Relaxed point defects in GaIn3N4 (I-42m)

Each is one defect in a periodic cell, named by the atoms that it adds and removes. Nearby atoms may have rearranged, and its site needn't be the most stable one. Unless it was free, the lattice is the bulk crystal's, which may come from another functional.

Ga in place of one N atom (Ga9In24N31, charge +2), loosely relaxed in r2SCAN:
64
Lattice="-9.7545 0 0 0 -9.7545 0 -4.8772 -4.8772 9.7068" pbc="T T T"
Ga -4.755 -9.76 0.023
In -2.454 -7.286 0.021
Ga -4.853 -4.876 0.013
In -7.282 -2.686 0.024
In -2.505 -2.461 0.007
Ga -7.474 -9.672 0.24
In -7.497 -6.985 0.156
N -1.183 -5.96 1.123
N -6.043 -1.145 1.074
N -3.741 -8.599 1.161
N -5.99 -5.925 1.203
N -8.665 -3.773 1.184
N -3.783 -3.718 1.16
N -1.188 -1.149 1.171
In -9.679 -7.221 2.339
In -4.891 -7.3 2.441
In -2.464 -4.854 2.434
In -2.443 -9.708 2.465
In -7.325 -4.84 2.516
In -9.764 -2.429 2.45
In -4.886 -2.434 2.471
In -7.273 -9.816 2.745
N -10.988 -8.39 3.649
N -3.585 -11.02 3.716
N -3.581 -6.164 3.709
N -11.087 -3.549 3.708
N -8.516 -11.094 3.815
N -6.147 -8.41 3.799
N -8.438 -6.166 3.768
N -6.218 -3.513 3.769
Ga -2.452 -12.17 4.832
Ga -2.413 -7.278 4.797
In -4.896 -4.865 4.83
In -9.773 -4.848 4.826
In -4.85 -9.75 4.921
In -9.794 -9.718 4.894
Ga -7.322 -7.291 4.91
Ga -7.354 -12.191 4.95
N -11.089 -11.068 6
N -6.202 -11.04 6.027
N -8.454 -8.439 6.015
N -3.526 -8.389 5.974
N -11.038 -6.183 5.965
N -6.164 -6.151 6.022
N -3.613 -3.532 5.961
N -8.538 -3.559 6.054
In -12.194 -4.85 7.091
In -12.199 -9.735 7.234
In -4.877 -7.336 7.241
In -7.36 -4.865 7.236
In -9.838 -12.176 7.339
In -4.881 -12.172 7.28
In -7.341 -9.747 7.299
In -9.759 -7.303 7.274
N -6.047 -13.479 8.549
N -13.579 -10.768 8.506
N -10.845 -8.673 8.525
N -8.649 -10.905 8.58
N -6.033 -8.554 8.562
N -13.405 -5.952 8.64
N -8.618 -5.997 8.552
N -11.076 -13.546 8.726
Ga -5.187 -5.055 9.543
Ga -4.95 -9.703 9.706

Ga in place of one N atom (Ga9In24N31, charge +4), loosely relaxed in r2SCAN:
64
Lattice="-9.7545 0 0 0 -9.7545 0 -4.8772 -4.8772 9.7068" pbc="T T T"
N -3.791 -8.584 1.111
N -1.153 -5.978 1.1
N -8.587 -3.788 1.109
N -3.736 -3.737 1.137
N -5.975 -1.156 1.103
N -5.987 -5.984 1.158
N -1.059 -1.055 1.225
Ga -9.638 -9.639 2.335
In -2.672 -9.757 2.433
In -4.856 -7.269 2.44
In -7.269 -4.853 2.439
In -2.473 -4.878 2.428
In -9.761 -2.67 2.425
In -4.871 -2.477 2.432
In -7.02 -9.756 2.477
In -9.74 -7.033 2.46
N -8.581 -10.935 3.581
N -10.935 -8.571 3.585
N -3.604 -11.091 3.741
N -3.533 -6.202 3.723
N -11.093 -3.601 3.733
N -6.203 -3.532 3.723
N -6.121 -8.404 3.766
N -8.402 -6.128 3.759
In -4.872 -4.872 4.845
Ga -12.195 -12.197 4.864
Ga -7.319 -12.168 4.855
In -4.858 -9.768 4.907
Ga -12.165 -7.32 4.851
Ga -7.309 -7.313 4.877
In -9.772 -4.864 4.891
In -9.758 -9.756 5.104
N -11.091 -11.089 6.04
N -6.216 -11.036 5.988
N -3.512 -8.469 5.969
N -8.423 -8.42 6.039
N -11.036 -6.215 5.983
N -6.173 -6.169 5.978
N -3.576 -3.576 5.977
N -8.488 -3.519 5.961
In -4.88 -12.198 7.23
In -4.868 -7.344 7.198
In -12.192 -4.882 7.225
In -7.356 -4.866 7.19
In -9.753 -12.194 7.311
In -12.192 -9.75 7.312
In -7.302 -9.747 7.317
In -9.748 -7.3 7.316
N -6.048 -13.485 8.517
N -13.476 -6.039 8.523
N -10.921 -13.529 8.571
N -13.525 -10.918 8.568
N -8.621 -10.882 8.573
N -10.881 -8.619 8.575
N -5.979 -8.584 8.567
N -8.587 -5.975 8.566
Ga -5.073 -5.071 9.372
In -12.078 -12.077 9.61
In -7.328 -12.192 9.698
Ga -9.737 -9.74 9.689
Ga -4.872 -9.747 9.675
In -12.188 -7.328 9.701
In -7.35 -7.347 9.665
Ga -9.746 -4.874 9.679

Ga in place of one N atom (Ga9In24N31, charge -2), loosely relaxed in r2SCAN:
64
Lattice="-9.7545 0 0 0 -9.7545 0 -4.8772 -4.8772 9.7068" pbc="T T T"
In -2.401 -7.321 0.018
Ga -9.753 -4.869 0.001
In -7.316 -2.431 0.004
Ga -8.696 -8.588 1.056
N -3.735 -8.62 1.145
N -8.614 -3.745 1.147
N -3.753 -3.735 1.148
N -1.264 -1.278 1.109
N -5.954 -1.166 1.131
N -5.904 -5.913 1.177
N -1.187 -5.925 1.152
In -2.403 -9.749 2.41
In -4.874 -7.317 2.438
In -7.321 -4.896 2.437
In -2.473 -4.832 2.445
In -4.853 -2.454 2.436
In -9.753 -2.426 2.414
In -7.193 -9.821 2.548
In -9.854 -7.163 2.618
N -3.546 -11.068 3.71
N -3.585 -6.154 3.73
N -6.163 -3.579 3.717
N -11.074 -3.542 3.722
N -8.437 -11.118 3.762
N -11.159 -8.436 3.802
N -6.11 -8.442 3.8
N -8.446 -6.073 3.845
In -9.751 -9.74 4.797
Ga -12.19 -12.183 4.875
In -4.831 -9.801 4.88
Ga -7.316 -7.308 4.855
Ga -2.495 -7.283 4.893
In -4.876 -4.865 4.888
In -9.811 -4.813 4.908
Ga -7.289 -2.48 4.87
N -6.157 -11.098 6.003
N -11.043 -11.039 5.983
N -8.452 -8.456 5.979
N -3.577 -8.463 5.979
N -11.104 -6.154 6.015
N -6.188 -6.186 5.989
N -8.454 -3.555 5.979
N -3.563 -3.561 6.025
In -9.7 -12.146 7.244
In -7.314 -9.785 7.243
In -12.166 -9.711 7.249
In -4.926 -7.404 7.211
In -9.78 -7.316 7.242
In -7.384 -4.904 7.224
In -4.859 -12.208 7.35
In -12.215 -4.859 7.359
N -10.761 -13.498 8.483
N -6.103 -13.547 8.489
N -13.486 -10.798 8.512
N -6.035 -8.658 8.542
N -13.534 -6.155 8.458
N -8.644 -6.04 8.537
N -8.597 -10.876 8.576
N -10.867 -8.614 8.564
Ga -5.05 -5.119 9.548
In -11.991 -12.041 9.617
In -7.389 -7.393 9.647
Ga -9.71 -9.715 9.702
Ga -9.731 -4.88 9.695

Ga in place of one N atom (Ga9In24N31, charge +3, atomic moments summing to 0.7 μB), loosely relaxed in r2SCAN:
64
Lattice="-9.7545 0 0 0 -9.7545 0 -4.8772 -4.8772 9.7068" pbc="T T T"
Ga -4.754 -9.752 0.016
In -2.46 -7.291 0.017
Ga -4.848 -4.867 0.012
Ga -0.063 -4.842 0.006
In -7.302 -2.675 0.019
In -2.499 -2.465 0.008
In -7.385 -6.977 0.071
Ga -7.47 -9.627 0.201
N -1.161 -5.992 1.135
N -6.1 -1.094 1.077
N -3.745 -8.599 1.161
N -5.979 -5.925 1.213
N -8.666 -3.777 1.184
N -3.786 -3.714 1.166
N -1.184 -1.148 1.171
In -4.879 -7.302 2.45
In -9.738 -7.226 2.426
In -2.463 -4.855 2.438
In -9.766 -2.432 2.447
In -2.452 -9.72 2.46
In -7.327 -4.841 2.509
In -4.898 -2.428 2.469
In -7.261 -9.796 2.768
N -3.594 -11.022 3.712
N -11.016 -8.42 3.676
N -3.578 -6.164 3.716
N -11.085 -3.55 3.707
N -8.515 -11.086 3.8
N -6.135 -8.399 3.809
N -8.431 -6.181 3.755
N -6.222 -3.515 3.756
Ga -2.458 -12.172 4.827
Ga -2.424 -7.283 4.812
In -4.903 -4.863 4.827
In -9.77 -4.847 4.823
Ga -7.347 -12.188 4.939
In -9.796 -9.729 4.905
In -4.845 -9.75 4.928
Ga -7.317 -7.295 4.92
N -11.097 -11.071 6.002
N -6.2 -11.039 6.024
N -8.456 -8.441 6.015
N -3.534 -8.387 5.994
N -11.031 -6.188 5.959
N -6.169 -6.146 6.028
N -8.529 -3.561 6.037
N -3.618 -3.532 5.956
In -12.194 -4.855 7.067
In -12.198 -9.734 7.238
In -7.37 -4.867 7.24
In -9.817 -12.172 7.316
In -4.887 -12.181 7.275
In -7.338 -9.747 7.298
In -9.761 -7.306 7.275
In -4.887 -7.331 7.251
N -6.055 -13.477 8.547
N -13.57 -10.797 8.523
N -10.854 -8.666 8.536
N -8.649 -10.9 8.58
N -6.025 -8.568 8.573
N -8.624 -6.005 8.561
N -11.047 -13.551 8.688
N -13.405 -5.931 8.655
Ga -5.201 -5.053 9.537

Ga in place of one N atom (Ga9In24N31, charge -1, atomic moments summing to 0.7 μB), loosely relaxed in r2SCAN:
64
Lattice="-9.7545 0 0 0 -9.7545 0 -4.8772 -4.8772 9.7068" pbc="T T T"
In -2.428 -7.312 0.007
In -7.31 -2.427 0.015
Ga -8.668 -8.592 1.055
N -3.735 -8.619 1.146
N -1.174 -5.946 1.141
N -8.614 -3.744 1.145
N -1.261 -1.263 1.124
N -5.955 -1.159 1.14
N -5.907 -5.926 1.167
N -3.753 -3.738 1.151
In -2.436 -9.764 2.423
In -4.87 -7.316 2.441
In -7.315 -4.897 2.424
In -2.47 -4.833 2.44
In -4.858 -2.457 2.444
In -9.744 -2.429 2.42
In -7.173 -9.815 2.575
In -9.931 -7.185 2.628
N -3.559 -11.073 3.727
N -3.572 -6.159 3.724
N -6.167 -3.592 3.713
N -11.071 -3.547 3.714
N -8.429 -11.12 3.759
N -11.166 -8.466 3.811
N -6.091 -8.44 3.812
N -8.451 -6.131 3.785
In -9.741 -9.758 4.81
Ga -12.188 -12.19 4.874
In -4.823 -9.79 4.907
Ga -7.307 -7.32 4.856
Ga -2.496 -7.283 4.899
In -4.871 -4.871 4.88
In -9.803 -4.833 4.88
Ga -7.281 -2.482 4.865
N -6.159 -11.097 6.005
N -11.046 -11.044 5.985
N -8.451 -8.455 5.977
N -3.575 -8.432 6.012
N -11.092 -6.16 6.01
N -6.188 -6.184 5.99
N -8.457 -3.571 5.953
N -3.563 -3.567 6.02
In -9.689 -12.153 7.227
In -7.304 -9.773 7.244
In -4.916 -7.363 7.248
In -9.772 -7.318 7.247
In -7.399 -4.908 7.211
In -4.855 -12.205 7.337
In -12.159 -9.709 7.251
In -12.199 -4.852 7.34
N -10.748 -13.504 8.475
N -6.126 -13.525 8.473
N -13.481 -10.803 8.508
N -13.538 -6.072 8.528
N -8.636 -6.042 8.545
N -8.602 -10.865 8.562
N -10.871 -8.604 8.57
N -6.023 -8.648 8.55
Ga -5.153 -5.084 9.541
In -11.965 -12.042 9.578
Ga -14.617 -9.748 9.702
Ga -9.714 -9.713 9.698
In -7.388 -7.397 9.654
Ga -9.727 -4.882 9.698

In in place of one N atom (Ga8In25N31, charge +2), loosely relaxed in r2SCAN:
64
Lattice="-9.7545 0 0 0 -9.7545 0 -4.8772 -4.8772 9.7068" pbc="T T T"
Ga -4.828 -9.748 0.036
In -2.479 -7.292 0.012
Ga -4.815 -4.829 0.009
In -7.298 -2.571 0.031
In -7.8 -9.325 0.441
N -1.118 -6.023 1.106
N -3.754 -8.605 1.16
N -5.93 -5.892 1.225
N -8.649 -3.768 1.163
N -3.756 -3.729 1.183
N -1.222 -1.181 1.169
N -6.091 -1.084 1.158
In -9.701 -7.288 2.377
In -2.428 -4.883 2.422
In -9.765 -2.444 2.441
In -2.471 -9.731 2.457
In -4.877 -7.315 2.459
In -7.322 -4.833 2.496
In -4.881 -2.445 2.474
In -7.163 -9.908 2.949
N -3.576 -11.047 3.73
N -11.011 -8.428 3.657
N -8.422 -6.211 3.713
N -3.563 -6.163 3.698
N -11.079 -3.569 3.702
N -6.204 -3.542 3.767
N -8.531 -11.16 3.855
N -6.077 -8.406 3.868
Ga -2.409 -7.27 4.793
In -9.778 -4.886 4.801
In -4.877 -4.879 4.84
Ga -2.441 -2.443 4.842
In -9.792 -9.739 4.886
Ga -7.311 -7.3 4.907
In -4.795 -9.776 4.967
Ga -7.34 -2.499 4.962
N -11.093 -11.065 6.001
N -6.197 -11.068 6.017
N -8.454 -8.448 6.001
N -3.521 -8.356 5.975
N -11.038 -6.189 5.971
N -6.182 -6.147 6.019
N -8.547 -3.605 6.021
N -3.59 -3.559 5.978
In -12.181 -4.867 7.149
In -12.169 -9.669 7.197
In -4.9 -7.341 7.232
In -7.416 -4.899 7.229
In -9.79 -12.172 7.285
In -4.876 -12.203 7.276
In -7.328 -9.757 7.278
In -9.759 -7.314 7.271
N -13.586 -10.731 8.447
N -6.107 -13.474 8.512
N -8.647 -10.884 8.568
N -10.863 -8.64 8.566
N -6.043 -8.569 8.561
N -13.482 -5.954 8.63
N -8.664 -6.007 8.584
N -11.012 -13.493 8.672
Ga -5.351 -5.146 9.434
In -12.086 -11.644 9.562
Ga -4.933 -9.7 9.696
In -7.41 -7.36 9.701

In in place of one N atom (Ga8In25N31, charge +4), loosely relaxed in r2SCAN:
64
Lattice="-9.7545 0 0 0 -9.7545 0 -4.8772 -4.8772 9.7068" pbc="T T T"
In -7.324 -2.465 -0.001
N -3.79 -8.606 1.124
N -1.203 -5.947 1.086
N -8.609 -3.788 1.122
N -3.747 -3.747 1.112
N -5.947 -1.201 1.095
N -1.109 -1.106 1.144
N -6.002 -5.999 1.166
In -9.405 -9.418 2.037
In -2.604 -9.763 2.424
In -4.849 -7.274 2.442
In -7.273 -4.845 2.441
In -2.508 -4.839 2.431
In -9.769 -2.607 2.418
In -4.832 -2.511 2.436
In -6.805 -9.916 2.649
In -9.898 -6.82 2.623
N -8.505 -10.976 3.602
N -10.969 -8.499 3.604
N -3.584 -11.086 3.727
N -3.539 -6.188 3.728
N -11.091 -3.58 3.72
N -6.188 -3.539 3.729
N -6.076 -8.395 3.82
N -8.393 -6.083 3.812
Ga -12.197 -12.197 4.87
Ga -7.31 -12.175 4.862
Ga -12.169 -7.308 4.857
Ga -7.319 -7.323 4.894
In -4.876 -4.878 4.863
In -9.783 -4.801 4.932
In -9.767 -9.766 5.011
In -4.793 -9.778 4.951
N -11.083 -11.079 6.021
N -6.194 -11.039 5.985
N -3.475 -8.469 5.993
N -8.447 -8.444 6.019
N -11.038 -6.192 5.981
N -6.18 -6.175 5.989
N -3.576 -3.576 5.985
N -8.492 -3.485 5.984
In -4.88 -12.2 7.242
In -4.875 -7.38 7.179
In -12.197 -4.883 7.238
In -7.393 -4.873 7.17
In -9.779 -12.179 7.328
In -12.175 -9.773 7.33
In -7.322 -9.768 7.296
In -9.768 -7.319 7.296
N -6.083 -13.489 8.486
N -5.993 -8.608 8.542
N -13.483 -6.073 8.495
N -8.611 -5.987 8.543
N -10.932 -13.531 8.588
N -13.525 -10.928 8.585
N -8.629 -10.887 8.578
N -10.886 -8.623 8.582
Ga -5.161 -5.156 9.244
In -7.369 -7.366 9.631
In -7.345 -12.204 9.7
In -12.119 -12.119 9.66
Ga -9.754 -9.756 9.691
Ga -4.883 -9.745 9.673
Ga -9.744 -4.885 9.679

In in place of one N atom (Ga8In25N31, charge -2), loosely relaxed in r2SCAN:
64
Lattice="-9.7545 0 0 0 -9.7545 0 -4.8772 -4.8772 9.7068" pbc="T T T"
In -2.412 -7.338 0.037
Ga -0.009 -4.881 0.014
Ga -4.825 -4.833 0.003
In -7.32 -2.467 0.012
In -8.719 -8.52 1.035
N -1.291 -1.326 1.128
N -5.969 -1.178 1.131
N -3.747 -8.636 1.159
N -5.883 -5.896 1.197
N -1.206 -5.93 1.169
N -8.622 -3.766 1.163
N -3.765 -3.735 1.16
In -2.41 -9.762 2.418
In -4.891 -7.335 2.446
In -9.769 -2.462 2.432
In -4.862 -2.466 2.446
In -7.334 -4.921 2.452
In -2.501 -4.836 2.458
In -7.177 -9.896 2.599
In -9.921 -7.108 2.732
N -3.554 -11.082 3.717
N -3.606 -6.167 3.737
N -11.092 -3.562 3.742
N -6.175 -3.59 3.722
N -8.457 -11.147 3.781
N -11.192 -8.453 3.838
N -6.137 -8.456 3.803
N -8.456 -6.055 3.898
In -9.763 -9.751 4.806
Ga -12.204 -12.196 4.888
In -4.843 -9.818 4.884
Ga -7.333 -7.319 4.874
Ga -2.528 -7.286 4.911
In -4.891 -4.876 4.898
Ga -7.291 -2.5 4.883
In -9.83 -4.801 4.956
N -11.052 -11.053 5.989
N -6.166 -11.112 6.011
N -8.466 -8.472 5.992
N -3.602 -8.476 5.973
N -11.126 -6.165 6.029
N -6.199 -6.2 6.001
N -8.447 -3.562 5.999
N -3.575 -3.576 6.035
In -9.688 -12.144 7.238
In -12.176 -9.706 7.23
In -4.952 -7.441 7.207
In -9.791 -7.323 7.247
In -7.388 -4.914 7.24
In -7.324 -9.802 7.251
In -4.864 -12.22 7.359
In -12.235 -4.867 7.38
N -13.536 -6.214 8.446
N -6.091 -13.572 8.521
N -10.745 -13.51 8.466
N -13.499 -10.782 8.5
N -8.656 -6.05 8.545
N -8.601 -10.888 8.593
N -6.053 -8.676 8.556
N -10.871 -8.633 8.565
Ga -5.089 -5.25 9.523
In -11.907 -11.969 9.552
In -7.414 -7.416 9.646
Ga -9.739 -4.885 9.7

In in place of one N atom (Ga8In25N31, charge -1, atomic moments summing to 0.7 μB), loosely relaxed in r2SCAN:
64
Lattice="-9.7545 0 0 0 -9.7545 0 -4.8772 -4.8772 9.7068" pbc="T T T"
In -2.423 -7.326 0.04
Ga -9.752 -4.88 0.019
Ga -4.835 -4.841 0.003
In -7.314 -2.462 0.022
In -8.762 -8.505 1.003
N -1.27 -1.303 1.136
N -5.972 -1.164 1.135
N -3.74 -8.636 1.161
N -5.902 -5.93 1.186
N -1.194 -5.936 1.173
N -8.617 -3.761 1.163
N -3.774 -3.742 1.167
In -2.428 -9.768 2.434
In -7.33 -4.921 2.443
In -9.751 -2.46 2.441
In -4.873 -7.33 2.456
In -2.496 -4.827 2.463
In -4.872 -2.46 2.451
In -7.17 -9.847 2.586
In -9.998 -7.136 2.757
N -3.564 -11.084 3.727
N -3.591 -6.166 3.743
N -11.085 -3.554 3.739
N -6.177 -3.6 3.717
N -8.441 -11.123 3.762
N -6.123 -8.448 3.808
N -8.464 -6.107 3.844
N -11.21 -8.483 3.869
In -9.755 -9.765 4.824
Ga -12.202 -12.195 4.89
In -4.841 -9.809 4.898
Ga -7.327 -7.327 4.874
Ga -2.533 -7.291 4.931
In -4.889 -4.876 4.895
In -9.821 -4.817 4.929
Ga -7.284 -2.49 4.866
N -11.054 -11.057 5.999
N -6.168 -11.109 6.012
N -8.461 -8.471 5.994
N -3.607 -8.463 6.009
N -11.113 -6.171 6.028
N -6.199 -6.197 6.001
N -8.445 -3.568 5.965
N -3.574 -3.579 6.033
In -9.669 -12.147 7.22
In -12.176 -9.712 7.247
In -4.948 -7.415 7.231
In -7.408 -4.917 7.219
In -4.859 -12.212 7.344
In -7.315 -9.793 7.257
In -9.783 -7.328 7.256
In -12.216 -4.861 7.359
N -10.714 -13.528 8.449
N -6.111 -13.554 8.502
N -13.49 -10.806 8.523
N -13.54 -6.146 8.498
N -8.602 -10.884 8.589
N -6.039 -8.669 8.568
N -10.874 -8.627 8.573
N -8.637 -6.058 8.554
In -11.873 -12.014 9.514
Ga -5.2 -5.246 9.459
In -7.412 -7.429 9.662
Ga -9.723 -4.894 9.703
